Relaxed point defects in SrGeTeO6 (P312)

Each is one defect in a periodic cell, named by the atoms that it adds and removes. Nearby atoms may have rearranged, and its site needn't be the most stable one. Unless it was free, the lattice is the bulk crystal's, which may come from another functional.

O in place of one Te atom (Ge8O49Sr8Te7, charge +1, atomic moments summing to 0.9 μB), loosely relaxed in r2SCAN:
72
Lattice="-5.0788 -8.7968 0 -10.1576 0 0 0 0 -10.8814" pbc="T T T"
O -9.124 -1.936 -9.469
O -6.523 -2.798 -9.42
O -4.05 -1.753 -9.298
O -1.967 -0.016 -9.284
O -9.246 -7.12 -9.156
O -4.175 -7.116 -9.238
O -9.482 -4.446 -9.155
O -11.746 -2.775 -9.232
O -6.653 -6.05 -9.142
O -4.356 -4.525 -9.112
O -11.697 -5.925 -8.929
O -12.636 -8.739 -8.835
O -14.085 -8.355 -8.607
Ge -7.568 -1.708 -8.414
Te -5.003 -2.987 -8.177
Te -10.159 -2.912 -8.188
Ge -2.532 -1.474 -8.186
Te -7.622 -7.368 -8.147
Ge -5.068 -5.899 -7.984
Ge -10.029 -5.798 -8.027
O -12.302 -6.633 -7.85
O -6.045 -1.599 -7.297
O -0.919 -1.565 -7.178
O -5.813 -4.335 -7.099
O -3.471 -2.718 -7.064
O -8.561 -2.504 -7.105
O -3.197 -0.059 -7.122
O -6.082 -7.211 -7.043
O -11.205 -6.881 -6.964
O -8.564 -6.138 -6.963
O -10.609 -4.298 -6.958
O -3.838 -6.084 -6.663
Sr -15.144 -8.745 -5.432
Sr -12.653 -4.451 -5.411
Sr -7.66 -4.358 -5.392
Sr -5.066 -0.06 -5.431
O -9.202 -7.165 -3.807
O -4.135 -7.143 -3.753
O -11.726 -6.099 -3.761
O -6.643 -6.053 -3.8
O -9.557 -4.461 -3.787
O -4.441 -4.426 -3.774
O -11.723 -2.757 -3.796
O -6.623 -2.722 -3.812
O -9.165 -1.717 -3.82
O -4.073 -1.679 -3.801
O -7.043 -0.027 -3.824
O -1.878 -0.031 -3.818
Te -7.598 -7.354 -2.754
Te -12.706 -7.363 -2.694
Ge -10.16 -5.911 -2.708
Ge -5.075 -5.868 -2.703
Te -10.141 -2.971 -2.717
Te -5.051 -2.941 -2.714
Ge -7.606 -1.497 -2.729
Ge -2.501 -1.492 -2.739
O -8.539 -2.772 -1.667
O -6.027 -1.655 -1.66
O -3.107 -0.039 -1.664
O -11.113 -7.17 -1.62
O -6.044 -7.116 -1.638
O -13.673 -6.101 -1.607
O -8.605 -6.135 -1.645
O -10.745 -4.445 -1.62
O -5.669 -4.409 -1.622
O -3.47 -2.727 -1.637
O -11.105 -1.697 -1.647
O -8.219 -0.058 -1.633
Sr -7.647 -4.498 -0.049
Sr -2.565 -4.43 -0.012
Sr -4.97 -0.013 -0.043
Sr -0.025 -0.038 -0.049

O in place of one Te atom (Ge8O49Sr8Te7, charge -1, atomic moments summing to 0.8 μB), loosely relaxed in r2SCAN:
72
Lattice="-5.0788 -8.7968 0 -10.1576 0 0 0 0 -10.8814" pbc="T T T"
Sr -0.014 -0.006 -10.876
Sr -10.218 -8.709 -10.821
Sr -7.584 -4.453 -10.83
Sr -2.563 -4.418 -10.838
O -11.504 -6.078 -9.466
O -12.409 -8.723 -9.411
O -14.132 -7.183 -9.275
O -9.077 -7.078 -9.303
O -9.528 -4.378 -9.269
O -6.671 -2.593 -9.328
O -9.238 -1.666 -9.256
O -4.109 -1.639 -9.263
O -6.457 -6.134 -9.224
O -4.464 -4.401 -9.215
O -1.615 -2.724 -9.228
O -1.886 -0.028 -9.209
O -12.91 -7.579 -8.685
Te -7.564 -7.318 -8.161
Ge -10.168 -5.867 -8.233
Te -10.178 -2.928 -8.168
Te -5.109 -2.905 -8.198
Ge -7.668 -1.416 -8.182
Ge -2.559 -1.458 -8.146
Ge -4.963 -5.854 -7.984
O -6.053 -1.59 -7.171
O -8.254 -8.786 -7.102
O -8.571 -6.027 -7.132
O -10.763 -4.4 -7.123
O -5.833 -4.321 -7.143
O -8.569 -2.729 -7.116
O -3.54 -2.697 -7.084
O -0.989 -1.663 -7.076
O -6.071 -7.118 -7.003
O -10.87 -7.014 -6.971
O -8.233 -0.152 -6.986
O -3.658 -6.002 -6.853
Sr -15.188 -8.718 -5.458
Sr -12.69 -4.482 -5.509
Sr -5.136 -0.04 -5.457
Sr -7.646 -4.402 -5.45
O -9.22 -7.128 -3.789
O -11.747 -6.071 -3.776
O -6.665 -6.051 -3.773
O -9.565 -4.415 -3.787
O -4.48 -4.405 -3.772
O -6.669 -2.721 -3.782
O -1.604 -2.727 -3.777
O -9.197 -1.672 -3.781
O -4.119 -1.65 -3.776
O -7.036 -0.016 -3.78
O -1.929 -0.008 -3.777
O -4.156 -7.128 -3.748
Te -12.719 -7.334 -2.702
Te -7.638 -7.333 -2.708
Ge -10.181 -5.868 -2.715
Ge -5.096 -5.856 -2.697
Te -10.176 -2.938 -2.708
Te -5.083 -2.925 -2.7
Ge -7.635 -1.476 -2.7
Ge -2.547 -1.465 -2.707
O -11.125 -7.134 -1.644
O -6.062 -7.107 -1.617
O -8.615 -6.063 -1.635
O -3.53 -6.068 -1.614
O -10.79 -4.416 -1.635
O -5.695 -4.4 -1.615
O -8.58 -2.746 -1.63
O -3.499 -2.723 -1.627
O -6.06 -1.652 -1.627
O -0.981 -1.663 -1.626
O -8.244 -0.02 -1.627
O -3.172 -0.01 -1.624

O in place of one Te atom (Ge8O49Sr8Te7, charge -3, atomic moments summing to 0.9 μB), loosely relaxed in r2SCAN:
72
Lattice="-5.0788 -8.7968 0 -10.1576 0 0 0 0 -10.8814" pbc="T T T"
Sr -15.13 -8.785 -10.786
Sr -12.731 -4.67 -10.764
Sr -7.705 -4.286 -10.797
Sr -10.247 -8.773 -10.733
O -4.274 -6.768 -9.849
O -4.524 -4.272 -9.388
O -7.048 -0.206 -9.406
O -6.81 -6.018 -9.311
O -9.212 -1.78 -9.338
O -2.015 -0.006 -9.296
O -9.671 -4.539 -9.178
O -6.687 -2.792 -9.156
O -1.633 -2.773 -9.239
O -4.15 -1.601 -9.151
O -9.336 -7.186 -9.007
O -11.784 -6.031 -8.907
Ge -5.034 -5.913 -8.503
Te -7.62 -7.323 -8.162
O -12.691 -6.888 -8.16
Te -10.15 -2.95 -8.187
Ge -2.545 -1.477 -8.163
Ge -7.617 -1.322 -8.153
Te -5.091 -2.961 -8.139
Ge -10.197 -5.901 -7.83
O -13.605 -6.035 -7.423
O -5.898 -7.2 -7.326
O -5.562 -4.555 -7.151
O -8.559 -2.785 -7.162
O -0.941 -1.597 -7.172
O -3.445 -2.785 -7.094
O -8.42 -6.008 -7.02
O -6.027 -1.811 -6.969
O -3.079 -0.004 -7.031
O -10.719 -4.266 -6.946
O -8.158 -0.203 -6.891
O -10.951 -6.755 -6.48
Sr -15.141 -8.777 -5.593
Sr -12.664 -4.669 -5.563
Sr -10.298 -8.785 -5.546
Sr -7.523 -4.278 -5.532
O -4.091 -7.088 -3.867
O -12.057 -8.79 -3.758
O -6.681 -6.087 -3.831
O -9.494 -4.427 -3.765
O -4.515 -4.403 -3.84
O -11.758 -2.792 -3.8
O -6.667 -2.693 -3.791
O -9.185 -1.669 -3.814
O -4.122 -1.658 -3.774
O -1.926 -0.047 -3.81
O -9.24 -7.173 -3.74
O -11.706 -6.03 -3.726
Ge -5.111 -5.87 -2.771
Te -7.623 -7.379 -2.726
Te -12.702 -7.31 -2.719
Ge -10.133 -5.873 -2.677
Te -10.159 -2.941 -2.735
Te -5.086 -2.937 -2.711
Ge -7.623 -1.452 -2.717
Ge -2.543 -1.498 -2.726
O -13.348 -8.789 -1.676
O -6.007 -7.17 -1.709
O -3.539 -6.024 -1.72
O -5.75 -4.426 -1.683
O -0.967 -1.662 -1.674
O -11.153 -7.088 -1.575
O -8.563 -6.089 -1.617
O -10.732 -4.406 -1.608
O -3.486 -2.79 -1.648
O -8.579 -2.698 -1.65
O -6.06 -1.67 -1.624
O -3.156 -0.047 -1.638

O in place of one Ge atom (Ge7O49Sr8Te8, charge +2, atomic moments summing to 1.7 μB), loosely relaxed in r2SCAN:
72
Lattice="-5.0788 -8.7968 0 -10.1576 0 0 0 0 -10.8814" pbc="T T T"
O -4.468 -4.314 -9.431
O -14.141 -7.24 -9.317
O -9.222 -7.08 -9.283
O -11.697 -2.677 -9.273
O -6.627 -2.685 -9.309
O -11.722 -6.033 -9.21
O -9.516 -4.393 -9.238
O -9.151 -1.645 -9.247
O -4.068 -1.561 -9.212
O -6.954 -0.026 -9.241
O -6.979 -8.743 -9.149
O -6.618 -6.018 -9.029
Te -5.033 -2.939 -8.276
Te -12.623 -7.359 -8.153
Ge -10.194 -5.785 -8.164
Te -10.125 -2.904 -8.173
Ge -7.594 -1.495 -8.175
Te -7.823 -7.432 -8.1
Ge -2.497 -1.525 -8.142
O -5.656 -5.937 -7.985
O -3.471 -2.828 -7.166
O -11.03 -7.135 -7.1
O -6.083 -6.943 -7.062
O -8.613 -6.072 -7.067
O -10.755 -4.366 -7.08
O -5.83 -4.379 -7.146
O -8.55 -2.726 -7.095
O -6.022 -1.802 -7.077
O -0.952 -1.647 -7.079
O -8.134 -0.041 -7.07
O -13.547 -6.148 -6.994
O -3.146 -0.075 -6.979
Sr -12.669 -4.364 -5.379
Sr -10.057 -0.052 -5.368
Sr -5.158 -0.044 -5.355
Sr -7.687 -4.346 -5.349
O -9.205 -7.137 -3.807
O -4.133 -7.11 -3.806
O -11.726 -6.077 -3.803
O -6.65 -6.061 -3.816
O -9.576 -4.425 -3.807
O -4.48 -4.406 -3.815
O -6.652 -2.695 -3.811
O -1.576 -2.715 -3.804
O -9.171 -1.702 -3.807
O -4.094 -1.67 -3.809
O -7.057 -0.007 -3.805
O -1.907 -0.013 -3.81
Te -12.716 -7.323 -2.716
Te -7.612 -7.334 -2.738
Ge -10.159 -5.888 -2.727
Ge -5.09 -5.856 -2.732
Te -10.163 -2.949 -2.723
Te -5.071 -2.932 -2.729
Ge -7.619 -1.463 -2.717
Ge -2.535 -1.464 -2.733
O -8.594 -6.076 -1.652
O -3.529 -6.058 -1.652
O -5.696 -4.403 -1.656
O -3.127 -0.015 -1.652
O -11.13 -7.118 -1.642
O -6.039 -7.109 -1.645
O -10.739 -4.425 -1.641
O -8.582 -2.712 -1.648
O -3.494 -2.717 -1.649
O -6.06 -1.675 -1.649
O -0.979 -1.689 -1.648
O -8.234 -0.012 -1.639
Sr -12.64 -4.417 -0.07
Sr -7.63 -4.335 -0.094
Sr -10.186 -0.056 -0.078
Sr -5.092 -0.017 -0.102

O in place of one Ge atom (Ge7O49Sr8Te8, charge -2), loosely relaxed in r2SCAN:
72
Lattice="-5.0788 -8.7968 0 -10.1576 0 0 0 0 -10.8814" pbc="T T T"
Sr -10.159 -8.683 -10.849
Sr -7.492 -4.534 -10.777
Sr -0.082 -0.049 -10.81
O -4.481 -4.147 -9.687
O -14.196 -7.347 -9.378
O -1.531 -2.55 -9.351
O -11.763 -6.124 -9.309
O -9.628 -4.405 -9.293
O -6.685 -2.758 -9.258
O -4.101 -1.498 -9.285
O -9.129 -1.666 -9.223
O -6.933 -8.666 -9.083
O -9.281 -7.152 -9.126
O -6.854 -0.113 -9.14
O -6.884 -5.938 -9.002
Te -4.966 -2.966 -8.392
Te -12.776 -7.414 -8.262
Ge -10.261 -5.868 -8.18
Te -10.174 -2.912 -8.204
Ge -2.537 -1.355 -8.189
Ge -7.567 -1.551 -8.116
Te -7.661 -7.224 -7.955
O -4.843 -5.709 -7.652
O -3.385 -2.773 -7.281
O -10.935 -4.356 -7.201
O -11.317 -7.047 -7.061
O -8.584 -2.821 -7.094
O -5.998 -1.901 -7.069
O -0.961 -1.647 -7.094
O -8.201 -0.085 -7.059
O -3.322 -0.061 -7.098
O -3.537 -6.086 -7.004
O -8.878 -6.032 -6.957
O -5.29 -4.494 -7.038
O -6.568 -7.107 -6.461
Sr -7.448 -4.595 -5.577
Sr -10.252 -8.776 -5.544
Sr -5.106 -8.732 -5.51
Sr -2.546 -4.323 -5.492
O -9.491 -4.433 -3.85
O -9.189 -7.171 -3.8
O -4.149 -7.125 -3.785
O -11.725 -6.073 -3.842
O -4.481 -4.415 -3.836
O -11.7 -2.725 -3.843
O -6.655 -2.716 -3.835
O -4.076 -1.661 -3.847
O -9.172 -1.644 -3.807
O -7.019 -0.004 -3.816
O -1.874 -0.021 -3.759
O -6.655 -6.051 -3.734
Ge -10.142 -5.88 -2.778
Te -10.11 -2.953 -2.765
Te -5.069 -2.92 -2.763
Te -7.607 -7.352 -2.701
Te -12.707 -7.328 -2.737
Ge -5.082 -5.853 -2.702
Ge -7.605 -1.466 -2.731
Ge -2.508 -1.488 -2.743
O -11.116 -7.112 -1.683
O -3.493 -6.029 -1.675
O -10.755 -4.429 -1.72
O -5.691 -4.383 -1.681
O -8.533 -2.756 -1.674
O -3.464 -2.756 -1.711
O -11.108 -1.719 -1.666
O -6.013 -1.628 -1.689
O -6.035 -7.108 -1.6
O -8.612 -6.1 -1.639
O -8.227 -0.009 -1.65
O -3.125 -0.045 -1.629
Sr -12.619 -4.39 0.001

O in place of one Ge atom (Ge7O49Sr8Te8, charge -4), loosely relaxed in r2SCAN:
72
Lattice="-5.0788 -8.7968 0 -10.1576 0 0 0 0 -10.8814" pbc="T T T"
Sr -10.201 -8.773 -10.822
Sr -5.087 -8.781 -10.788
Sr -12.563 -4.428 -10.845
Sr -7.643 -4.45 -10.825
O -4.404 -4.204 -9.687
O -9.721 -4.457 -9.355
O -6.633 -2.727 -9.407
O -6.882 -6.053 -9.35
O -1.545 -2.608 -9.348
O -9.138 -1.753 -9.315
O -4.081 -1.551 -9.321
O -6.97 -8.737 -9.218
O -14.267 -7.384 -9.231
O -9.307 -7.177 -9.233
O -11.87 -6.092 -9.185
O -6.956 -0.063 -9.21
Te -4.969 -3.023 -8.417
Ge -10.282 -5.939 -8.198
Te -10.176 -2.958 -8.219
Ge -7.542 -1.567 -8.237
Ge -2.533 -1.383 -8.22
Te -12.842 -7.418 -8.091
Te -7.621 -7.218 -8.15
O -5.536 -4.507 -7.284
O -3.383 -2.777 -7.289
O -10.898 -4.392 -7.166
O -8.535 -2.911 -7.221
O -5.975 -1.819 -7.21
O -3.258 -0.029 -7.161
O -11.126 -7.225 -7.118
O -8.772 -6 -7.129
O -11.069 -1.619 -7.148
O -8.152 -0.267 -7.057
O -6.44 -7.035 -6.751
O -13.62 -6.504 -6.688
O -5.15 -4.252 -5.898
Sr -5.001 -8.486 -5.648
Sr -7.456 -4.585 -5.633
Sr -2.748 -4.501 -5.598
Sr -5.138 -0.128 -5.61
O -9.497 -4.422 -3.878
O -9.168 -1.631 -3.855
O -9.185 -7.158 -3.844
O -11.733 -6.064 -3.805
O -6.607 -6.058 -3.752
O -11.748 -2.757 -3.842
O -6.631 -2.739 -3.801
O -4.095 -1.675 -3.796
O -6.983 -0.001 -3.804
O -1.882 -0.023 -3.809
O -4.132 -7.131 -3.717
O -4.322 -4.437 -3.612
Ge -10.132 -5.868 -2.8
Te -10.132 -2.935 -2.819
Ge -7.601 -1.477 -2.76
Te -7.599 -7.35 -2.744
Te -12.683 -7.335 -2.706
Te -5.059 -2.943 -2.692
Ge -2.515 -1.485 -2.749
Ge -5.066 -5.866 -2.631
O -11.079 -7.114 -1.667
O -8.59 -6.073 -1.698
O -10.73 -4.412 -1.731
O -8.558 -2.746 -1.718
O -11.094 -1.68 -1.704
O -6.037 -1.648 -1.66
O -3.146 -0.022 -1.671
O -6.04 -7.144 -1.616
O -13.645 -6.105 -1.571
O -5.742 -4.4 -1.624
O -3.469 -2.699 -1.626
O -8.199 -0.036 -1.649

O in place of one Ge atom (Ge7O49Sr8Te8, charge +1, atomic moments summing to 0.8 μB), loosely relaxed in r2SCAN:
72
Lattice="-5.0788 -8.7968 0 -10.1576 0 0 0 0 -10.8814" pbc="T T T"
O -4.502 -4.293 -9.473
O -14.148 -7.303 -9.25
O -9.189 -7.066 -9.296
O -11.693 -2.666 -9.273
O -6.644 -2.651 -9.331
O -11.735 -6.04 -9.2
O -9.521 -4.4 -9.243
O -9.147 -1.644 -9.236
O -4.06 -1.51 -9.212
O -6.937 -0.004 -9.203
O -6.962 -8.732 -9.147
O -6.6 -6.002 -9.046
Te -5.01 -2.956 -8.35
Ge -10.203 -5.806 -8.169
Te -10.121 -2.908 -8.175
Ge -7.567 -1.492 -8.167
Te -7.79 -7.401 -8.103
Te -12.647 -7.349 -8.088
Ge -2.504 -1.51 -8.141
O -5.617 -5.902 -8.001
O -5.833 -4.353 -7.163
O -3.464 -2.815 -7.18
O -10.999 -7.152 -7.098
O -6.064 -6.931 -7.073
O -8.605 -6.053 -7.072
O -10.755 -4.371 -7.086
O -8.545 -2.742 -7.102
O -5.997 -1.851 -7.087
O -11.104 -1.644 -7.083
O -8.102 -0.09 -7.025
O -3.111 -0.042 -6.97
O -13.557 -6.211 -6.928
Sr -2.544 -4.406 -5.438
Sr -7.682 -4.348 -5.371
Sr -5.174 -0.064 -5.402
Sr -10.04 -0.024 -5.4
O -9.221 -7.143 -3.805
O -4.14 -7.12 -3.791
O -11.733 -6.07 -3.795
O -6.658 -6.073 -3.821
O -9.569 -4.425 -3.801
O -4.487 -4.412 -3.824
O -6.657 -2.691 -3.822
O -1.586 -2.729 -3.805
O -9.182 -1.695 -3.808
O -4.099 -1.668 -3.818
O -7.055 -0.006 -3.803
O -1.909 -0.015 -3.809
Te -12.714 -7.322 -2.713
Te -7.627 -7.341 -2.738
Ge -10.167 -5.882 -2.721
Ge -5.099 -5.861 -2.734
Te -10.17 -2.948 -2.722
Te -5.075 -2.932 -2.741
Ge -7.626 -1.466 -2.721
Ge -2.54 -1.469 -2.737
O -8.596 -6.07 -1.653
O -5.713 -4.404 -1.681
O -3.498 -2.725 -1.66
O -6.063 -1.677 -1.656
O -0.979 -1.677 -1.654
O -3.147 -0.02 -1.655
O -11.131 -7.119 -1.636
O -6.052 -7.11 -1.645
O -3.537 -6.061 -1.647
O -10.759 -4.42 -1.639
O -8.582 -2.719 -1.649
O -8.232 -0.014 -1.638
Sr -7.599 -4.325 -0.067
Sr -5.116 -0.015 -0.063
Sr -12.696 -4.424 -0.012
Sr -10.165 -0.041 -0.042

O in place of one Ge atom (Ge7O49Sr8Te8, charge -1, atomic moments summing to 0.9 μB), loosely relaxed in r2SCAN:
72
Lattice="-5.0788 -8.7968 0 -10.1576 0 0 0 0 -10.8814" pbc="T T T"
Sr -0.054 -0.024 -10.851
Sr -7.565 -4.462 -10.836
O -4.379 -4.239 -9.47
O -14.237 -7.341 -9.323
O -11.799 -6.099 -9.274
O -9.642 -4.423 -9.287
O -1.552 -2.582 -9.327
O -9.112 -1.697 -9.258
O -6.991 -8.69 -9.185
O -9.343 -7.16 -9.159
O -6.635 -2.78 -9.247
O -4.101 -1.506 -9.237
O -6.856 -0.115 -9.156
O -6.873 -5.942 -9.122
Te -12.777 -7.428 -8.265
Te -4.948 -2.96 -8.321
Ge -10.28 -5.862 -8.163
Te -10.171 -2.917 -8.216
Ge -2.515 -1.36 -8.183
Te -7.69 -7.217 -8.12
Ge -7.559 -1.563 -8.138
O -4.929 -5.752 -7.485
O -10.895 -4.352 -7.161
O -3.397 -2.711 -7.183
O -8.286 -8.782 -7.079
O -8.583 -2.809 -7.111
O -0.934 -1.616 -7.123
O -8.19 -0.1 -7.071
O -11.334 -7.033 -7.04
O -8.807 -6.049 -7.009
O -6.008 -1.907 -7.045
O -3.612 -6.116 -6.931
O -5.313 -4.502 -6.905
O -6.4 -7.132 -6.689
Sr -10.223 -8.784 -5.528
Sr -7.563 -4.485 -5.508
Sr -2.531 -4.325 -5.456
Sr -10.123 -0.012 -5.465
O -9.192 -7.148 -3.825
O -4.136 -7.122 -3.809
O -11.722 -6.065 -3.836
O -6.648 -6.053 -3.788
O -9.516 -4.419 -3.842
O -4.47 -4.412 -3.83
O -11.707 -2.717 -3.836
O -6.658 -2.719 -3.829
O -9.167 -1.663 -3.813
O -4.086 -1.664 -3.843
O -7.015 -0.006 -3.822
O -1.894 -0.016 -3.803
Ge -10.148 -5.876 -2.77
Te -5.07 -2.928 -2.757
Ge -2.518 -1.475 -2.751
Te -12.703 -7.325 -2.744
Te -7.608 -7.342 -2.734
Ge -5.078 -5.855 -2.725
Te -10.125 -2.944 -2.749
Ge -7.605 -1.465 -2.734
O -11.113 -7.116 -1.682
O -8.601 -6.087 -1.665
O -3.501 -6.043 -1.677
O -10.75 -4.423 -1.697
O -5.69 -4.394 -1.677
O -8.546 -2.739 -1.667
O -3.474 -2.735 -1.696
O -11.117 -1.696 -1.669
O -6.026 -1.644 -1.682
O -8.226 -0.009 -1.662
O -3.129 -0.029 -1.659
O -6.031 -7.116 -1.648
Sr -10.148 -8.739 -0.008
Sr -12.649 -4.396 -0.01

O in place of one Ge atom (Ge7O49Sr8Te8, charge -3, atomic moments summing to 0.9 μB), loosely relaxed in r2SCAN:
72
Lattice="-5.0788 -8.7968 0 -10.1576 0 0 0 0 -10.8814" pbc="T T T"
Sr -10.228 -8.732 -10.85
Sr -5.046 -8.724 -10.789
Sr -12.617 -4.462 -10.841
Sr -7.61 -4.473 -10.833
O -4.429 -4.23 -9.584
O -6.854 -6.077 -9.355
O -6.645 -2.698 -9.397
O -4.033 -1.524 -9.366
O -14.23 -7.3 -9.254
O -9.643 -4.458 -9.318
O -1.552 -2.682 -9.298
O -9.161 -1.73 -9.285
O -6.914 -8.779 -9.201
O -9.265 -7.199 -9.231
O -11.806 -6.081 -9.194
O -6.966 -0.047 -9.209
Te -4.968 -2.914 -8.469
Te -7.573 -7.249 -8.155
Ge -10.23 -5.954 -8.201
Te -10.151 -2.977 -8.2
Ge -7.572 -1.519 -8.223
Ge -2.491 -1.409 -8.207
Te -12.83 -7.366 -8.094
O -5.84 -4.372 -7.267
O -3.45 -2.783 -7.272
O -8.512 -2.875 -7.188
O -5.957 -1.773 -7.23
O -3.228 -0.059 -7.166
O -11.104 -7.232 -7.135
O -8.737 -6.057 -7.111
O -10.821 -4.42 -7.126
O -11.082 -1.682 -7.1
O -8.167 -0.206 -7.054
O -6.375 -7.079 -6.778
O -13.559 -6.378 -6.712
O -5.196 -4.519 -6.09
Sr -5.024 -8.563 -5.611
Sr -2.609 -4.446 -5.572
Sr -5.094 -0.061 -5.583
Sr -7.664 -4.622 -5.52
O -9.189 -7.127 -3.844
O -11.735 -6.061 -3.809
O -6.628 -6.06 -3.759
O -9.538 -4.413 -3.847
O -6.633 -2.759 -3.834
O -11.742 -2.747 -3.82
O -4.089 -1.688 -3.824
O -9.174 -1.648 -3.843
O -6.986 -0.011 -3.824
O -1.901 -0.021 -3.806
O -4.141 -7.144 -3.746
O -4.372 -4.442 -3.703
Ge -10.152 -5.863 -2.772
Te -10.142 -2.923 -2.772
Ge -7.599 -1.485 -2.773
Te -7.613 -7.352 -2.734
Te -12.693 -7.345 -2.731
Ge -5.071 -5.876 -2.668
Te -5.055 -2.947 -2.722
Ge -2.524 -1.481 -2.741
O -11.099 -7.114 -1.675
O -8.602 -6.076 -1.683
O -10.745 -4.406 -1.694
O -8.547 -2.751 -1.707
O -11.105 -1.66 -1.678
O -6.033 -1.658 -1.687
O -8.194 -0.041 -1.664
O -3.172 -0.025 -1.673
O -6.047 -7.139 -1.628
O -13.656 -6.104 -1.61
O -5.711 -4.407 -1.646
O -3.471 -2.725 -1.648

Sr in place of one O atom (Ge8O47Sr9Te8, charge +2), loosely relaxed in r2SCAN:
72
Lattice="-5.0788 -8.7968 0 -10.1576 0 0 0 0 -10.8814" pbc="T T T"
Sr -7.627 -4.598 -10.858
O -14.025 -7.086 -9.533
O -4.405 -4.146 -9.509
O -6.349 -6.294 -9.3
O -11.639 -5.965 -9.27
O -7.214 -8.775 -9.165
O -9.581 -4.231 -9.187
O -6.795 -2.745 -9.238
O -1.681 -2.6 -9.22
O -4.283 -1.554 -9.219
O -9.308 -1.447 -9.159
O -6.855 -0.041 -9.21
O -9.15 -6.873 -9.11
Ge -4.851 -5.623 -8.639
Te -12.536 -7.301 -8.274
Te -5.171 -2.875 -8.207
Ge -7.647 -1.464 -8.17
Ge -10.195 -5.658 -8.077
Te -10.292 -2.817 -8.13
Ge -2.747 -1.396 -8.139
Sr -5.213 -8.362 -7.947
Te -7.818 -7.214 -7.808
O -3.681 -6.168 -7.282
O -5.685 -4.499 -7.332
O -13.21 -8.739 -7.094
O -10.967 -4.255 -7.092
O -3.589 -2.762 -7.132
O -11.156 -6.969 -7.036
O -8.722 -2.576 -7.039
O -6.18 -1.781 -7.011
O -1.104 -1.533 -7.026
O -3.502 -0.046 -7.037
O -8.801 -5.807 -6.874
Sr -2.619 -4.475 -5.415
Sr -7.549 -4.204 -5.402
Sr -5.273 -0.071 -5.353
Sr -9.842 -0.262 -5.043
O -6.669 -6.062 -3.852
O -9.19 -7.29 -3.803
O -4.137 -7.06 -3.822
O -11.707 -6.151 -3.807
O -9.467 -4.568 -3.772
O -4.507 -4.367 -3.817
O -11.642 -2.829 -3.814
O -4.031 -1.666 -3.795
O -7.199 -0.052 -3.792
O -1.789 -0.071 -3.821
O -6.594 -2.637 -3.747
O -9.059 -1.919 -3.745
Te -7.569 -7.389 -2.785
Ge -2.445 -1.549 -2.773
Te -12.747 -7.34 -2.689
Ge -10.138 -6.021 -2.748
Ge -5.096 -5.802 -2.75
Te -10.08 -3.118 -2.681
Te -5.036 -2.89 -2.68
Ge -7.591 -1.507 -2.577
O -11.141 -7.224 -1.653
O -6.014 -7.065 -1.696
O -3.515 -6.018 -1.666
O -3.432 -2.747 -1.656
O -8.605 -6.241 -1.635
O -10.688 -4.573 -1.62
O -5.7 -4.375 -1.648
O -8.521 -2.823 -1.554
O -11.076 -1.843 -1.648
O -5.982 -1.592 -1.591
O -2.938 -0.088 -1.644
O -8.335 -0.034 -1.627
Sr -0.25 -0.033 -0.226
Sr -12.556 -4.332 -0.088
Sr -9.931 -8.647 -0.014

Sr in place of one O atom (Ge8O47Sr9Te8, charge +4), loosely relaxed in r2SCAN:
72
Lattice="-5.0788 -8.7968 0 -10.1576 0 0 0 0 -10.8814" pbc="T T T"
O -9.446 -6.935 -9.508
O -4.522 -4.137 -9.426
O -7.169 -8.789 -9.323
O -4.065 -7.006 -9.318
O -12.078 -8.74 -9.223
O -11.828 -5.845 -9.188
O -9.566 -4.254 -9.25
O -1.639 -2.662 -9.215
O -6.774 -2.622 -9.223
O -9.345 -1.37 -9.081
O -4.226 -1.449 -9.131
O -6.483 -6.351 -8.845
Te -8.046 -7.341 -8.409
Ge -4.85 -5.535 -8.379
Te -12.61 -7.25 -8.187
Ge -10.273 -5.645 -8.182
Ge -2.641 -1.512 -8.154
Te -10.204 -2.841 -8.141
Te -5.194 -2.774 -8.148
Ge -7.66 -1.377 -8.127
Sr -5.333 -8.334 -7.674
O -8.644 -5.991 -7.253
O -5.709 -4.377 -7.206
O -8.095 -8.654 -7.056
O -11.062 -7.02 -7.122
O -3.65 -6.091 -7.096
O -3.589 -2.692 -7.08
O -8.644 -2.598 -7.061
O -13.272 -8.682 -7.039
O -10.796 -4.291 -7.047
O -6.146 -1.599 -7.017
O -1.081 -1.621 -7.026
Sr -7.658 -4.337 -5.361
Sr -12.676 -4.392 -5.34
Sr -5.114 -0.016 -5.321
Sr -9.947 -0.336 -4.922
O -14.274 -7.165 -3.808
O -9.169 -7.192 -3.806
O -11.697 -6.158 -3.828
O -6.622 -6.098 -3.826
O -9.538 -4.527 -3.767
O -4.423 -4.471 -3.814
O -6.585 -2.773 -3.803
O -11.632 -2.731 -3.816
O -9.024 -1.965 -3.771
O -4.039 -1.722 -3.83
O -7.083 -0.106 -3.836
O -1.88 -0.043 -3.805
Te -12.682 -7.396 -2.74
Te -7.592 -7.359 -2.733
Ge -10.139 -5.972 -2.725
Ge -5.056 -5.898 -2.736
Te -10.116 -3.076 -2.658
Te -5.012 -2.99 -2.749
Ge -7.551 -1.576 -2.674
Ge -2.487 -1.506 -2.742
O -11.1 -7.214 -1.673
O -13.652 -6.149 -1.651
O -3.448 -2.738 -1.669
O -8.193 -0.098 -1.663
O -3.071 -0.059 -1.651
O -6.021 -7.121 -1.648
O -8.578 -6.133 -1.633
O -10.75 -4.531 -1.613
O -5.615 -4.45 -1.647
O -8.556 -2.786 -1.551
O -11.087 -1.758 -1.645
O -6.012 -1.765 -1.638
Sr -5.109 -0.097 -0.178
Sr -10.133 -0.042 -0.246
Sr -12.68 -4.38 -0.147
Sr -7.552 -4.422 -0.089
